Relaxed structures from a DFT study of an N vacancy near the interface of Si3N4 on Si(001)

They can include metastable forms and reference structures, such as a clean host or a free molecule. Learned potentials proposed many of the starting structures, and made any amorphous part.

A periodic cell (H36N143Si326, charge -1), relaxed in HSE06:
505
Lattice="11.5491 11.5491 0 -11.5491 11.5491 0 0.5542 0.4135 28.1478" pbc="T T T"
Si -4.993 8.93 0.014
Si 6.56 8.946 0.024
N 6.877 15.07 0.033
N -0.134 5.017 0.119
N -5.011 10.619 0.098
N 6.554 10.634 0.12
N -4.671 15.082 0.051
N -0.127 16.545 0.116
H 0.076 5.997 0.25
H 0.1 17.522 0.254
N -7.497 15.491 0.483
N 4.049 15.478 0.468
N -7.395 11.74 0.573
N 4.155 11.772 0.57
Si -1.864 12.001 0.78
Si 9.716 12.005 0.787
Si -1.619 4.542 0.979
Si -1.834 8.472 0.956
Si -1.618 16.096 0.986
Si -1.828 20.031 0.958
Si 2.493 15.001 1.142
Si 2.496 3.463 1.154
Si -9 11.513 1.24
Si 2.546 11.514 1.229
Si -5.899 15.346 1.225
Si 5.653 15.344 1.21
Si 2.825 7.719 1.35
Si -5.905 11.392 1.397
Si 5.642 11.408 1.406
Si 2.825 19.267 1.352
Si -6.329 7.826 1.552
Si 5.219 7.832 1.553
Si -1.577 2.36 2.216
Si -1.593 13.906 2.213
Si 2.133 17.201 2.349
Si 2.131 5.657 2.353
Si -1.777 6.384 2.369
Si -1.768 17.941 2.37
Si -5.656 5.801 2.509
Si -1.919 10.205 2.478
Si 9.64 10.209 2.483
Si -5.656 17.356 2.515
Si -9.382 9.635 2.587
Si 2.168 9.637 2.582
Si -5.558 13.449 2.572
Si 5.994 13.46 2.575
Si 2.269 13.347 2.703
Si -9.272 13.35 2.709
Si -5.824 9.67 2.93
Si 5.719 9.678 2.931
Si 0.185 6.053 3.701
Si -3.518 13.704 3.725
Si 8.039 13.706 3.724
Si 0.189 17.601 3.702
Si 0.208 2.145 3.789
Si -3.67 6.049 3.772
Si 0.099 9.883 3.765
Si 0.198 13.691 3.782
Si -3.666 17.602 3.772
Si 0.102 21.429 3.773
Si 3.972 5.772 3.892
Si 3.974 17.316 3.888
Si -3.72 9.845 3.955
Si 7.83 9.851 3.951
Si -7.397 13.474 4.061
Si 4.147 13.476 4.056
Si -7.7 9.734 4.222
Si 3.845 9.736 4.224
Si -3.619 4.076 5.116
Si 0.183 4.107 5.112
Si 0.167 7.925 5.141
Si -3.621 15.626 5.116
Si 0.179 15.653 5.108
Si 0.17 19.472 5.145
Si 0.167 0.223 5.197
Si -3.694 7.884 5.244
Si 7.856 7.889 5.242
Si -3.655 11.816 5.229
Si 0.164 11.771 5.194
Si 7.895 11.818 5.229
Si 3.952 7.7 5.32
Si -7.499 15.475 5.304
Si 4.047 15.473 5.303
Si 3.954 19.247 5.317
Si -7.541 11.668 5.5
Si 4.006 11.671 5.498
Si -1.721 4.057 6.517
Si -1.723 15.605 6.517
Si 2.064 4.033 6.564
Si -5.618 7.838 6.602
Si 2.021 7.849 6.614
Si 5.931 7.841 6.601
Si -1.739 7.859 6.555
Si -1.74 11.727 6.603
Si 9.81 11.727 6.603
Si -5.529 15.582 6.563
Si 2.061 15.579 6.562
Si 6.02 15.579 6.561
Si -1.739 19.407 6.556
Si 2.025 19.395 6.614
Si -5.536 11.733 6.69
Si 6.013 11.735 6.688
Si -9.535 11.751 6.692
Si 2.012 11.753 6.689
Si -1.739 2.15 7.918
Si -1.738 5.948 7.938
Si -1.741 13.699 7.919
Si -1.74 17.496 7.938
Si 2.039 2.155 7.988
Si -5.583 5.931 7.961
Si 2.053 5.935 7.962
Si 5.967 5.934 7.961
Si -9.483 9.766 7.979
Si -5.579 9.754 7.98
Si -1.745 9.768 7.955
Si 2.065 9.77 7.978
Si 5.97 9.757 7.979
Si 9.805 9.767 7.955
Si -5.574 13.697 7.982
Si 2.036 13.704 7.989
Si 5.976 13.697 7.983
Si 2.052 17.48 7.961
Si 0.135 2.151 9.349
Si -3.663 5.949 9.313
Si 0.16 5.934 9.34
Si 4.008 5.96 9.288
Si -3.667 9.741 9.344
Si 7.883 9.741 9.343
Si -7.533 9.774 9.31
Si 4.016 9.777 9.31
Si -7.542 13.706 9.298
Si -3.644 13.702 9.319
Si 4.006 13.706 9.297
Si 7.908 13.702 9.318
Si -3.665 17.5 9.315
Si 0.158 17.481 9.339
Si 4.007 17.505 9.288
Si 0.164 9.748 9.356
Si 0.133 13.701 9.351
Si 0.165 21.293 9.356
Si -7.536 11.736 10.598
Si -3.664 11.736 10.606
Si 0.159 11.729 10.632
Si 4.013 11.739 10.599
Si 7.889 11.736 10.604
Si 11.713 11.725 10.627
Si -3.671 4.068 10.716
Si 0.164 4.061 10.743
Si 3.997 4.074 10.684
Si -3.681 7.82 10.742
Si 4.013 7.849 10.704
Si 7.868 7.821 10.744
Si -3.674 15.618 10.718
Si 0.159 15.61 10.746
Si 3.996 15.62 10.686
Si 4.01 19.394 10.703
Si 0.173 7.82 10.751
Si 0.171 19.365 10.752
Si -5.605 11.775 11.926
Si 5.948 11.776 11.923
Si -1.76 11.681 11.973
Si 9.796 11.674 11.968
Si -9.45 11.755 11.958
Si 2.097 11.763 11.96
Si -5.637 15.639 12.049
Si 5.914 15.635 12.046
Si -1.755 4.074 12.092
Si 2.108 4.081 12.097
Si -5.635 7.829 12.102
Si -1.759 7.79 12.112
Si 2.115 7.833 12.123
Si 5.916 7.832 12.107
Si -1.761 15.623 12.096
Si 2.104 15.631 12.098
Si -1.76 19.333 12.115
Si 2.112 19.379 12.126
Si -5.576 9.871 13.279
Si 2.072 9.863 13.327
Si 5.981 9.877 13.281
Si -1.761 13.616 13.279
Si 9.804 13.61 13.269
Si -5.675 13.679 13.319
Si 5.882 13.678 13.318
Si 2.069 21.407 13.331
Si 2.142 2.104 13.354
Si -1.763 9.767 13.358
Si 9.795 9.762 13.357
Si 2.134 13.66 13.361
Si -1.751 5.921 13.594
Si 2.137 5.932 13.601
Si 5.879 5.916 13.57
Si -1.76 17.466 13.603
Si 2.129 17.478 13.607
Si 5.878 17.462 13.563
Si -3.713 13.575 14.547
Si 7.854 13.566 14.536
Si 0.175 2.031 14.595
Si -7.507 10.02 14.57
Si 4.046 10.03 14.566
Si 0.162 13.592 14.601
Si -3.695 9.747 14.686
Si 7.868 9.743 14.687
Si 0.155 9.792 14.706
Si 0.156 21.333 14.717
Si -7.532 13.746 14.794
Si 4.021 13.752 14.789
Si -3.739 5.845 14.923
Si -3.746 17.387 14.942
Si 0.209 5.93 14.984
Si 0.199 17.477 14.994
Si 4.019 5.922 15.117
Si 4.019 17.471 15.113
Si -3.725 11.725 15.942
Si 7.861 11.722 15.94
Si -7.436 8.216 15.967
Si 4.125 8.224 15.96
Si 0.08 11.739 16.014
Si 11.646 11.734 16.022
Si 0.166 3.797 16.1
Si -3.775 7.868 16.147
Si -7.532 11.827 16.121
Si 4.014 11.84 16.121
Si -3.732 15.28 16.115
Si 7.86 15.286 16.082
Si 0.131 15.35 16.119
Si 7.787 7.871 16.156
Si 0.295 7.993 16.232
Si 0.289 19.533 16.249
Si -7.566 15.354 16.582
Si 3.981 15.359 16.58
H -1.933 9.814 17.101
H 9.63 9.82 17.13
Si -1.753 3.152 17.284
Si -1.798 8.326 17.291
Si -1.877 12.232 17.279
Si 9.702 12.234 17.303
Si -1.798 14.698 17.31
Si -1.794 19.88 17.324
Si 2.367 8.708 17.376
Si -5.54 11.699 17.424
Si 6.03 11.697 17.389
Si -9.547 11.797 17.388
Si 1.983 11.816 17.382
Si 2.356 20.227 17.395
Si -5.649 8.518 17.457
Si 5.91 8.52 17.458
Si 6.164 14.757 17.648
Si 1.809 3.33 17.737
Si -5.429 14.725 17.698
Si 1.782 14.879 17.741
N -5.487 10.113 18.174
N 6.078 10.124 18.17
N -9.422 10.251 18.238
N 2.119 10.277 18.229
N 1.646 1.653 18.461
N 2.779 7.468 18.529
N -5.319 13.081 18.502
N 6.283 13.095 18.456
N 1.605 13.209 18.47
N 2.765 18.985 18.552
N -5.911 7.346 18.71
N 5.652 7.351 18.712
H -5.18 6.646 18.785
H 6.354 6.62 18.764
H 0.043 7.282 18.845
N -1.746 3.989 18.87
N 1.316 4.556 18.928
H -4.788 10.077 18.922
H 6.806 10.088 18.89
N -1.816 15.506 18.914
N 6.646 15.871 18.945
H 0.045 18.785 18.922
N -4.996 15.838 18.994
N 1.3 16.083 18.955
N 3.97 5.108 19.427
Si 4.176 6.834 19.399
N -0.394 9.905 19.4
Si -1.617 11.15 19.387
Si 9.989 11.16 19.427
N 3.999 16.624 19.425
Si 4.171 18.357 19.399
Si 1.358 7.41 19.507
N -0.362 21.44 19.455
Si -1.686 8.711 19.6
Si 1.367 18.912 19.571
Si -1.682 20.272 19.637
Si -3.321 4.06 19.671
Si -3.418 15.58 19.719
Si -0.217 4.237 19.752
Si 1.261 10.191 19.762
Si -0.264 15.789 19.767
Si 1.311 21.726 19.797
Si 0.769 12.928 20.041
Si 0.868 1.369 20.057
N -2.764 10.053 20.111
N 8.807 10.088 20.144
N -0.885 12.411 20.222
Si 6.426 13.239 20.217
Si -6.315 15.757 20.243
Si 5.359 15.833 20.182
Si 2.429 4.969 20.267
N 10.762 12.396 20.258
Si -5.285 13.185 20.321
Si 2.448 16.458 20.271
H -1.504 13.182 20.442
N 1.666 8.793 20.53
H 10.159 13.165 20.527
N 0.549 2.93 20.638
N 7.835 14.168 20.615
N 1.683 20.308 20.563
N -6.676 14.145 20.708
N -3.884 14.185 20.702
N 5.102 14.238 20.691
N 0.472 14.475 20.66
N 1.698 6.41 20.787
H -7.458 9.905 20.826
N -9.806 11.567 20.792
N 1.605 11.566 20.788
N 1.759 17.908 20.839
H 4.001 10.219 20.898
N -2.192 7.747 20.969
N -2.244 19.309 20.991
N -3.134 5.042 21.082
H -5.359 8.539 21.066
H 6.142 8.647 21.075
N -3.198 16.594 21.113
N 4.159 7.221 21.161
N 4.183 18.677 21.171
N -0.575 5.05 21.266
N -0.625 16.612 21.271
Si 2.576 7.76 21.509
N -5.615 12.004 21.486
N 6.01 12.118 21.508
Si 2.644 19.311 21.544
Si -3.157 9.187 21.582
Si 8.375 9.222 21.605
H -5.011 17.201 21.55
H 6.524 17.3 21.602
Si -1.92 6.14 21.676
N -4.86 9.129 21.726
N 6.647 9.241 21.727
N -5.824 16.61 21.668
N 5.783 16.616 21.66
Si -1.978 17.69 21.688
N 3.052 4.575 21.838
N -7.503 10.038 21.835
N 3.081 15.915 21.806
N 4.002 10.416 21.898
Si -0.233 3.478 22.043
Si -0.336 15.031 22.049
Si -3.32 15.137 22.033
Si 8.352 15.125 21.983
Si 4.288 5.777 22.218
Si -5.823 10.483 22.233
Si -8.629 11.352 22.171
Si 2.656 11.487 22.219
Si -7.159 13.223 22.202
Si 4.893 13.341 22.155
Si 4.288 17.224 22.203
Si 5.718 10.583 22.292
N -1.71 2.755 22.352
N 3.179 13.129 22.364
N -1.811 14.332 22.381
H 0.046 8.765 22.475
H 0.069 20.285 22.493
Si 2.656 3.208 22.821
H -0.551 11.595 22.8
H 11.063 11.557 22.795
Si 2.493 14.652 22.83
N -0.231 7.976 23.045
N 2.417 8.098 23.103
N -0.229 19.495 23.052
N 2.432 19.583 23.139
N 0.916 3.063 23.191
N -2.56 9.535 23.215
N 8.992 9.539 23.234
N 0.805 14.587 23.21
N -2.246 6.416 23.41
N -2.266 17.962 23.424
N 8.054 15.34 23.692
N -3.583 15.352 23.746
Si -1.721 8.085 23.82
N -9.359 10.82 23.783
N 2.079 10.856 23.787
N -0.684 11.547 23.808
N 10.942 11.507 23.804
N -6.299 13.461 23.816
N 5.456 13.572 23.811
Si -1.718 19.626 23.827
N 4.234 5.994 23.939
Si 1.114 7.454 23.931
N -3.373 12.486 23.855
N 8.265 12.49 23.87
Si -2.475 13.948 23.911
Si 9.171 13.95 23.885
N 4.235 17.461 23.912
Si 1.114 18.951 23.937
N -5.496 10.744 23.965
N 6.079 10.823 24.002
N 1.365 5.826 24.141
N 1.365 17.311 24.112
Si -2.351 11.079 24.161
Si 9.275 11.075 24.184
H 4.416 7.926 24.276
Si 2.67 9.275 24.298
H 4.436 19.423 24.283
Si 2.69 20.769 24.325
N 3.06 3.587 24.447
Si -5.049 12.384 24.381
Si 6.619 12.43 24.439
N 3.078 15.055 24.371
Si -3.125 5.309 24.47
Si -3.156 16.872 24.494
H 0.613 5.308 24.582
H 0.613 16.801 24.564
N -7.248 8.766 24.744
N 4.3 8.849 24.687
Si -10.673 11.535 24.739
Si 2.84 16.73 24.745
Si 0.532 2.771 24.811
Si 2.838 5.253 24.784
Si 0.778 11.547 24.76
Si 0.425 14.289 24.836
N -4.489 6.257 24.891
N -4.496 17.848 24.905
N -1.191 2.524 25.032
Si 5.502 5.641 25.031
Si 5.508 17.156 25.016
N -1.283 14.068 25.064
Si -7.108 14.342 25.087
Si 4.466 14.319 25.058
N 1.411 8.47 25.313
Si -5.992 9.744 25.275
Si 5.572 9.774 25.282
N 1.406 19.967 25.323
N 1.339 1.483 25.523
N -1.446 8.395 25.546
N 1.287 13.033 25.529
N -1.442 19.951 25.55
N -2.754 10.822 25.839
N -6.302 15.687 25.798
N 5.234 15.658 25.788
N 0.441 4.088 25.91
N 8.832 10.837 25.861
N 0.394 15.617 25.914
N -2.403 4.865 26.005
N -2.425 16.442 26.025
N 0.321 10.728 26.137
N -4.997 12.524 26.146
N 0.393 22.266 26.121
Si -1.196 3.709 26.231
Si 0.111 9.051 26.245
N 6.588 12.549 26.184
Si 0.124 20.597 26.242
N -4.562 8.813 26.285
N 6.996 8.839 26.285
Si -2.728 9.216 26.344
N 3.926 13.252 26.302
Si -1.249 15.264 26.256
Si -4.765 7.045 26.439
Si 8.833 9.226 26.354
N -7.62 13.302 26.37
N 2.83 5.376 26.533
Si 6.784 7.071 26.456
N -6.806 10.566 26.503
N 4.777 10.566 26.535
N 2.822 16.864 26.488
N 5.212 6.516 26.587
N 5.211 18.032 26.564
Si 2.309 13.252 26.931
H -7.527 10.025 26.959
H 4.038 10.034 26.97
Si -3.574 11.924 26.997
Si 8.009 11.933 27.031
Si -6.518 12.166 26.991
Si 5.05 12.172 26.997
Si -9.236 13.272 26.957
Si 4.457 5.061 27.084
Si 4.449 16.585 27.066
Si 1.44 4.583 27.178
Si 1.426 16.102 27.162
H -1.265 3.231 27.615
H -1.308 14.786 27.639
Si -2.945 5.062 27.668
N -3.739 6.563 27.686
Si -2.956 16.635 27.69
N -3.747 18.136 27.709
Si 0.436 11.08 27.814
Si 0.452 22.633 27.799
N -2.545 12.856 27.886
N 9.027 12.876 27.91
N 2.076 14.714 27.938
N 2.068 3.19 27.96
N 0.049 9.259 28.015
N -9.522 11.893 28.013
N 2.028 11.877 27.994
N 0.045 20.82 28.008
H -3.146 7.298 28.056
H 2.995 8.317 28.071
N -2.707 8.99 28.055
N 8.844 9.002 28.063
H -3.787 14.527 28.127
H 7.768 14.515 28.13
H -3.147 18.867 28.077
H 2.994 19.863 28.071
